Relaxed point defects in TaCu3Se4 (P-43m)

Each is one defect in a periodic cell, named by the atoms that it adds and removes. Nearby atoms may have rearranged, and its site needn't be the most stable one. Unless it was free, the lattice is the bulk crystal's, which may come from another functional.

One Se vacancy (Cu18Se23Ta6, charge +2), loosely relaxed in r2SCAN:
47
Lattice="-5.6665 -5.6665 5.6665 -5.6665 5.6665 5.6665 -5.6665 0 -11.333" pbc="T T T"
Cu -5.89 -0.245 -8.382
Se -9.905 -1.441 -7.06
Se -7.074 1.408 -7.101
Cu -8.481 -0.003 -5.65
Ta -11.313 -5.62 -5.645
Ta -11.302 0.009 -5.637
Ta -5.636 0.032 -5.639
Cu -11.295 2.812 -5.647
Se -12.735 -1.435 -4.252
Se -7.052 -1.379 -4.234
Se -9.883 1.413 -4.217
Cu -11.321 -0.012 -2.816
Cu -5.627 0.03 -2.818
Se -7.068 -4.239 -1.418
Se -9.895 -1.377 -1.389
Se -4.244 -1.409 -1.406
Se -12.763 1.408 -1.414
Se -7.066 1.416 -1.403
Se -9.906 4.273 -1.421
Cu -14.05 -0.237 -0.213
Cu -8.484 -5.623 0.004
Cu -11.316 -2.815 -0.018
Cu -5.66 -2.833 0.016
Ta -11.305 0.034 0.027
Cu -8.483 0.041 0.038
Ta -5.666 -0.001 0.012
Cu -2.837 0 -0.012
Cu -5.655 2.833 0.011
Cu -11.336 2.86 0.002
Se -9.893 -4.213 1.421
Se -12.747 -1.404 1.418
Se -7.077 -1.409 1.428
Se -4.245 1.408 1.429
Se -9.91 1.457 1.431
Se -7.086 4.263 1.411
Cu -11.319 0.026 2.838
Cu -5.657 -0.021 2.85
Se -7.101 -4.334 4.224
Se -9.913 -1.408 4.244
Se -4.337 4.259 4.247
Se -7.049 1.416 4.266
Cu -5.893 -2.743 5.441
Cu -8.483 -0.004 5.647
Ta -11.326 0.001 5.659
Se -7.079 4.247 6.988
Se -9.901 1.404 7.08
Cu -11.342 -0.006 8.484

One Se vacancy (Cu18Se23Ta6, charge -2), loosely relaxed in r2SCAN:
47
Lattice="-5.6665 -5.6665 5.6665 -5.6665 5.6665 5.6665 -5.6665 0 -11.333" pbc="T T T"
Cu -5.52 0.174 -8.63
Se -6.98 1.451 -7.18
Se -9.811 -1.414 -7.104
Se -9.908 4.213 -6.961
Cu -10.645 -3.236 -5.708
Ta -11.293 -0.089 -5.692
Cu -8.453 0.086 -5.73
Ta -5.655 0.055 -5.668
Ta -11.377 5.58 -5.504
Se -12.603 -1.533 -4.265
Se -7.088 -1.397 -4.306
Se -9.934 1.402 -4.306
Cu -11.335 0.012 -2.853
Cu -5.722 -0.004 -2.837
Se -12.718 1.514 -1.463
Se -9.907 4.409 -1.511
Se -9.968 -1.394 -1.389
Se -4.298 -1.425 -1.449
Se -7.122 1.4 -1.4
Cu -14.558 0.696 -0.098
Cu -11.259 2.901 -0.083
Cu -8.506 -5.637 0.05
Cu -5.627 -2.867 0.02
Cu -2.837 -0.109 -0.024
Cu -8.536 -0.019 0.022
Ta -5.692 -0.026 -0.012
Ta -11.396 0.064 -0.018
Cu -5.708 2.815 0.033
Cu -11.415 -2.766 0.058
Se -7.083 -1.455 1.407
Se -12.858 -1.261 1.381
Se -9.934 1.436 1.409
Se -4.265 1.362 1.393
Se -9.944 -4.207 1.466
Se -7.093 4.259 1.456
Cu -5.643 -0.067 2.819
Cu -11.351 -0.024 2.834
Se -7.108 1.27 4.231
Se -9.94 -1.44 4.276
Se -12.732 1.403 4.286
Se -7.057 -4.269 4.372
Cu -5.793 2.768 5.61
Cu -8.467 -0.116 5.74
Ta -11.333 -0.024 5.706
Se -9.899 1.344 7.119
Se -7.258 4.043 7.062
Cu -11.313 -0.039 8.595

One Cu vacancy (Cu17Se24Ta6, charge -1), loosely relaxed in r2SCAN:
47
Lattice="-5.6665 -5.6665 5.6665 -5.6665 5.6665 5.6665 -5.6665 0 -11.333" pbc="T T T"
Cu -5.675 0.043 -8.514
Se -9.933 -1.416 -7.063
Se -7.075 1.421 -7.055
Cu -8.498 0.004 -5.656
Ta -5.659 -0.006 -5.674
Cu -11.361 -2.833 -5.627
Se -9.938 -4.253 -4.273
Se -7.069 -1.423 -4.265
Se -9.921 1.434 -4.284
Se -4.229 1.383 -4.256
Se -12.758 -1.38 -4.231
Cu -5.656 -0.024 -2.837
Cu -11.324 0.055 -2.831
Se -9.937 -1.401 -1.422
Se -4.248 -1.421 -1.41
Se -12.725 1.408 -1.397
Se -7.068 1.398 -1.417
Se -9.921 4.274 -1.448
Cu -11.317 -2.823 0.036
Cu -5.657 -2.839 0.014
Ta -16.966 0.007 -0.005
Ta -11.372 0.005 0.006
Cu -8.515 -0.005 -0.012
Ta -5.666 -0.012 0
Cu -2.823 0.004 -0.02
Cu -11.305 2.827 -0.039
Cu -5.659 2.826 0.012
Se -12.716 -1.389 1.406
Se -7.087 -1.418 1.407
Se -1.415 -1.404 1.407
Se -9.912 1.403 1.409
Se -4.253 1.394 1.414
Se -7.095 4.249 1.394
Cu -11.304 -0.034 2.832
Cu -5.677 -0.015 2.83
Se -7.077 -4.251 4.242
Se -12.724 1.407 4.24
Se -7.097 1.399 4.241
Se -9.903 -1.421 4.275
Cu -14.161 -0.006 5.629
Cu -5.682 2.849 5.618
Ta -11.331 -0.005 5.669
Cu -8.507 0.007 5.672
Ta -5.678 0.006 5.67
Se -9.929 1.4 7.095
Cu -11.346 -0.038 8.503
Se -9.932 -1.398 9.922

One Ta vacancy (Cu18Se24Ta5, charge -5), loosely relaxed in r2SCAN:
47
Lattice="-5.6665 -5.6665 5.6665 -5.6665 5.6665 5.6665 -5.6665 0 -11.333" pbc="T T T"
Cu -5.676 0.087 -9.437
Se -7.034 1.369 -7.085
Cu -8.507 0.023 -5.683
Ta -5.668 -0.02 -5.689
Se -12.716 -1.4 -4.272
Se -7.09 -1.436 -4.283
Se -9.927 1.395 -4.263
Se -4.252 1.363 -4.237
Se -9.686 -3.999 -4.061
Cu -5.695 -0.059 -2.841
Cu -11.327 0.011 -2.829
Se -15.332 -1.58 -1.637
Se -9.953 -1.437 -1.382
Se -4.261 -1.404 -1.403
Se -12.739 1.367 -1.368
Se -7.114 1.395 -1.433
Se -9.953 4.264 -1.434
Cu -1.905 0.064 -0.051
Cu -11.373 -2.866 0.043
Cu -5.646 -2.851 -0.008
Ta -11.365 -0.02 0.036
Cu -8.526 -0.016 0.001
Ta -5.674 -0.015 -0.023
Cu -14.985 0.069 -0.032
Cu -11.315 2.819 -0.026
Cu -5.709 2.815 0.041
Cu -8.507 5.572 0.034
Se -4.259 1.355 1.349
Se -12.757 -1.416 1.432
Se -7.082 -1.425 1.4
Se -9.922 1.388 1.446
Se -7.057 4.248 1.467
Se -1.625 -1.57 1.581
Cu -5.669 0.014 2.827
Cu -11.326 -0.063 2.866
Se -7.241 -3.997 3.986
Se -9.928 -1.436 4.31
Se -4.281 -1.401 4.271
Se -12.762 1.359 4.278
Se -7.078 1.39 4.258
Cu -5.591 -3.636 5.591
Cu -5.639 3.947 5.635
Ta -11.341 -0.018 5.728
Cu -8.493 0.029 5.69
Ta -5.669 0.004 5.666
Se -9.948 1.388 7.094
Cu -11.274 0.059 9.286

One interstitial Se atom (Cu18Se25Ta6, charge -2), loosely relaxed in r2SCAN:
49
Lattice="-5.6665 -5.6665 5.6665 -5.6665 5.6665 5.6665 -5.6665 0 -11.333" pbc="T T T"
Cu -5.798 -0.127 -8.499
Se -7.034 1.47 -7.167
Se -9.906 -1.418 -7.089
Cu -8.512 0.17 -5.765
Ta -5.629 0.082 -5.707
Se -10.312 -4.214 -4.264
Se -9.937 1.426 -4.285
Se -7.119 -1.075 -4.244
Cu -11.293 -0.038 -2.84
Cu -5.595 0.142 -2.83
Se -12.705 1.394 -1.642
Se -9.862 -1.385 -1.478
Se -4.301 -1.451 -1.44
Se -7.032 1.446 -1.405
Se -9.937 4.221 -1.406
Se -15.536 -1.422 -1.346
Se -7.074 -4.225 -1.038
Cu -11.21 -2.789 -0.115
Cu -2.877 -0.062 -0.07
Cu -8.492 -0.029 -0.064
Ta -5.663 -0.005 -0.004
Ta -0.109 -0.046 -0.036
Cu -5.576 2.821 -0.003
Cu -14.252 0.122 0.087
Ta -11.44 0.081 0.105
Cu -11.438 2.886 0.1
Cu -8.493 5.538 0.12
Cu -5.57 -2.826 0.21
Se -9.834 -4.22 1.378
Se -12.639 -1.699 1.363
Se -7.061 -1.386 1.441
Se -9.685 1.375 1.374
Se -4.194 1.381 1.399
Se -7.005 4.15 1.474
Se -12.965 1.52 1.634
Cu -5.623 0.002 2.816
Cu -11.385 0.087 2.911
Se -7.157 -4.34 4.124
Se -9.902 -1.384 4.232
Se -7.071 1.397 4.209
Cu -5.866 -2.828 5.518
Cu -8.482 0.009 5.641
Ta -5.662 -0.006 5.646
Cu -5.679 2.809 5.63
Ta -11.274 -0.033 5.771
Se -7.092 -1.407 7.037
Se -7.171 4.16 7.028
Se -9.813 1.365 7.177
Cu -11.263 -0.079 8.529

One interstitial Cu atom (Cu19Se24Ta6, charge +1), relaxed in r2SCAN:
49
Lattice="-5.6665 -5.6665 5.6665 -5.6665 5.6665 5.6665 -5.6665 0 -11.333" pbc="T T T"
Cu -5.661 -0.028 -8.488
Se -7.077 1.378 -7.075
Ta -11.316 -5.645 -5.657
Cu -11.309 -2.816 -5.68
Cu -8.508 -0.009 -5.663
Cu -11.296 2.846 -5.67
Ta -5.689 -0.038 -5.645
Se -4.257 1.381 -4.253
Se -9.916 -4.217 -4.2
Se -7.124 -1.427 -4.199
Se -9.912 1.404 -4.249
Cu -11.305 -0.049 -2.856
Cu -5.638 -0.025 -2.816
Se -12.725 1.377 -1.462
Se -7.141 -4.215 -1.412
Se -15.56 -1.367 -1.403
Se -9.905 -1.447 -1.446
Se -4.225 -1.407 -1.399
Se -7.068 1.405 -1.424
Se -9.956 4.212 -1.389
Cu -8.484 -0.046 -0.051
Cu -11.297 -2.87 -0.041
Cu -5.655 -2.813 0.002
Cu -14.126 0.023 0.035
Ta -11.322 -0.038 -0.019
Ta -5.654 0.01 0.007
Cu -2.823 0.026 -0.002
Cu -11.363 2.773 0.026
Cu -5.662 2.849 -0.002
Cu -8.526 5.632 -0.003
Se -12.729 -1.474 1.392
Se -7.072 -1.404 1.416
Se -9.874 1.368 1.39
Se -4.248 1.433 1.413
Se -7.074 4.27 1.413
Cu -13.051 1.701 1.717
Cu -11.373 0.018 2.798
Cu -5.669 0.022 2.831
Se -9.946 -1.374 4.229
Se -4.25 -1.395 4.24
Se -7.062 -4.237 4.263
Se -7.071 1.44 4.252
Cu -8.505 0.019 5.642
Ta -11.351 0.02 5.654
Ta -5.672 0.012 5.658
Se -7.091 -1.416 7.055
Se -9.924 1.419 7.062
Se -7.063 4.263 7.065
Cu -11.332 0.022 8.496

Se in place of one Cu atom (Cu17Se25Ta6, charge +3), loosely relaxed in r2SCAN:
48
Lattice="-5.6665 -5.6665 5.6665 -5.6665 5.6665 5.6665 -5.6665 0 -11.333" pbc="T T T"
Cu -5.858 -0.007 -8.434
Se -7.161 1.41 -6.946
Cu -8.528 -0.092 -5.59
Ta -5.665 -0.026 -5.635
Se -9.931 1.417 -4.279
Se -4.197 1.371 -4.263
Se -12.677 4.227 -4.315
Se -7.023 -1.484 -4.236
Se -10.563 -3.799 -3.875
Cu -5.571 -0.065 -2.852
Cu -11.284 -0.033 -2.868
Se -6.982 1.367 -1.464
Se -9.953 4.287 -1.481
Se -4.18 -1.455 -1.411
Se -9.829 -1.394 -1.444
Se -12.62 1.406 -1.435
Cu -5.594 2.811 -0.062
Cu -11.209 -2.856 -0.03
Cu -5.636 -2.871 -0.019
Ta -16.871 -0.022 -0.039
Ta -11.224 -0.007 -0.007
Cu -8.407 0.015 -0.031
Ta -5.599 -0.036 -0.016
Cu -2.751 -0.027 0.014
Cu -11.267 2.819 -0.043
Se -14.521 0.652 0.741
Se -7.121 4.185 1.29
Se -12.533 -1.466 1.431
Se -7.028 -1.433 1.393
Se -9.811 1.419 1.373
Se -4.213 1.391 1.399
Cu -11.221 0.018 2.795
Cu -5.65 -0.016 2.812
Se -4.393 4.113 4.106
Se -7.062 -4.367 4.194
Se -9.865 -1.41 4.22
Se -12.696 1.393 4.174
Se -7.074 1.407 4.182
Se -4.294 -1.452 4.268
Cu -5.887 -2.779 5.554
Cu -14.169 0.01 5.571
Ta -11.34 -0.044 5.614
Ta -5.694 0.02 5.638
Cu -8.529 0.07 5.619
Cu -5.673 2.804 5.599
Se -7.165 -1.316 7.069
Se -9.978 1.344 7.098
Cu -11.414 -0.139 8.44

Se in place of one Cu atom (Cu17Se25Ta6, charge +1), loosely relaxed in r2SCAN:
48
Lattice="-5.6665 -5.6665 5.6665 -5.6665 5.6665 5.6665 -5.6665 0 -11.333" pbc="T T T"
Cu -5.746 0.039 -8.532
Se -7.069 1.464 -7.073
Cu -8.497 0.03 -5.699
Ta -5.674 -0.017 -5.694
Se -10.075 -4.199 -4.265
Se -7.11 -1.424 -4.309
Se -4.177 1.308 -4.274
Se -9.899 1.505 -4.348
Se -12.708 -1.339 -4.212
Cu -5.703 -0.036 -2.857
Cu -11.259 0.148 -2.871
Se -12.692 1.522 -1.565
Se -9.94 -1.312 -1.486
Se -9.951 4.281 -1.5
Se -4.297 -1.42 -1.422
Se -7.098 1.407 -1.434
Cu -11.092 -2.899 -0.134
Cu -11.354 2.842 -0.125
Cu -8.479 5.61 -0.093
Cu -5.71 -2.83 -0.001
Ta -11.478 0.033 -0.05
Cu -8.565 0.023 -0.024
Ta -5.72 -0.009 -0.008
Cu -2.919 0.024 -0.027
Ta -0.116 0.043 -0.024
Cu -5.66 2.837 -0.014
Se -13.787 -0.756 0.756
Se -9.958 1.472 1.301
Se -7.155 -1.413 1.39
Se -1.498 -1.383 1.391
Se -4.315 1.405 1.422
Se -7.104 4.234 1.377
Se -12.004 -1.82 1.808
Cu -5.759 -0.004 2.814
Cu -11.067 0.106 2.899
Se -7.187 -4.204 4.241
Se -4.294 -1.375 4.224
Se -12.713 1.382 4.198
Se -7.14 1.429 4.241
Se -4.431 4.29 4.195
Se -9.804 -1.387 4.352
Cu -5.716 -2.777 5.626
Ta -5.675 0.056 5.643
Cu -5.749 2.879 5.625
Ta -11.334 0 5.675
Cu -8.481 0.077 5.771
Se -9.979 1.451 7.113
Cu -11.445 0.067 8.469

Cu in place of one Ta atom (Cu19Se24Ta5, charge -4), loosely relaxed in r2SCAN:
48
Lattice="-5.6665 -5.6665 5.6665 -5.6665 5.6665 5.6665 -5.6665 0 -11.333" pbc="T T T"
Cu -5.669 0.014 -8.694
Se -7.066 1.413 -7.121
Cu -11.329 -5.636 -5.664
Cu -8.502 0.045 -5.692
Ta -5.67 -0.004 -5.74
Se -12.73 -1.406 -4.267
Se -7.085 -1.408 -4.305
Se -9.931 1.45 -4.28
Se -4.247 1.378 -4.279
Se -9.827 -4.136 -4.156
Cu -5.66 -0.051 -2.867
Cu -11.333 0.035 -2.838
Se -15.477 -1.48 -1.498
Se -9.931 4.258 -1.472
Se -9.955 -1.402 -1.409
Se -4.223 -1.41 -1.418
Se -12.758 1.399 -1.392
Se -7.076 1.394 -1.432
Cu -11.361 -2.844 0.007
Cu -5.638 -2.843 -0.008
Cu -14.334 0.013 0.032
Ta -11.384 -0.004 0.022
Cu -8.507 -0.011 -0.004
Ta -5.627 -0.005 -0.019
Cu -2.649 0.011 -0.032
Cu -11.305 2.829 -0.038
Cu -5.695 2.828 0.035
Cu -8.501 5.581 -0.001
Se -12.775 -1.418 1.424
Se -7.055 -1.401 1.406
Se -9.928 1.396 1.43
Se -4.238 1.393 1.382
Se -1.524 -1.49 1.5
Se -7.076 4.246 1.466
Cu -5.664 0.032 2.836
Cu -11.339 -0.051 2.87
Se -7.172 -4.138 4.149
Se -9.914 -1.406 4.308
Se -4.271 -1.405 4.267
Se -12.751 1.381 4.279
Se -7.063 1.451 4.272
Cu -5.668 -2.968 5.664
Ta -11.335 -0.002 5.746
Cu -8.498 0.048 5.688
Ta -5.669 0.012 5.667
Cu -5.665 3.049 5.665
Se -9.93 1.415 7.117
Cu -11.339 0.006 8.681

Ta in place of one Cu atom (Cu17Se24Ta7, charge +2), loosely relaxed in r2SCAN:
48
Lattice="-5.6665 -5.6665 5.6665 -5.6665 5.6665 5.6665 -5.6665 0 -11.333" pbc="T T T"
Cu -5.665 -0.076 -8.5
Se -7.074 1.386 -7.117
Cu -8.493 -0.012 -5.659
Ta -5.671 -0.005 -5.665
Cu -2.839 0.004 -5.667
Cu -11.338 2.827 -5.598
Se -9.91 -4.198 -4.208
Se -7.078 -1.407 -4.235
Se -9.92 1.392 -4.228
Cu -11.325 -0.068 -2.847
Cu -5.662 0.02 -2.831
Se -12.752 1.458 -1.467
Se -7.088 -4.241 -1.413
Se -9.887 -1.405 -1.418
Se -4.256 -1.403 -1.428
Se -7.079 1.425 -1.413
Se -9.925 4.222 -1.395
Cu -11.326 -2.838 -0.081
Cu -5.66 -2.821 0.003
Ta -14.171 -0.017 -0.012
Ta -11.268 -0.006 0.005
Cu -8.46 -0.001 0.002
Ta -5.665 0.007 -0.002
Cu -2.861 0.002 -0.014
Ta -0.065 -0.001 -0.004
Cu -5.665 2.843 0.009
Cu -11.324 2.827 0.059
Se -9.934 -4.234 1.388
Se -7.07 -1.408 1.424
Se -1.448 -1.414 1.409
Se -9.885 1.403 1.415
Se -4.248 1.42 1.409
Se -7.074 4.276 1.429
Se -12.747 -1.48 1.474
Cu -5.669 0.019 2.826
Cu -11.324 0.055 2.841
Se -7.107 -4.252 4.245
Se -9.934 -1.395 4.237
Se -4.241 -1.395 4.229
Se -4.254 4.194 4.19
Se -7.063 1.436 4.266
Cu -5.66 -2.832 5.583
Cu -8.5 0.007 5.644
Ta -11.337 0.008 5.666
Ta -5.661 0.001 5.656
Se -7.074 -1.444 7.041
Se -9.912 1.419 7.074
Cu -11.345 0.059 8.496
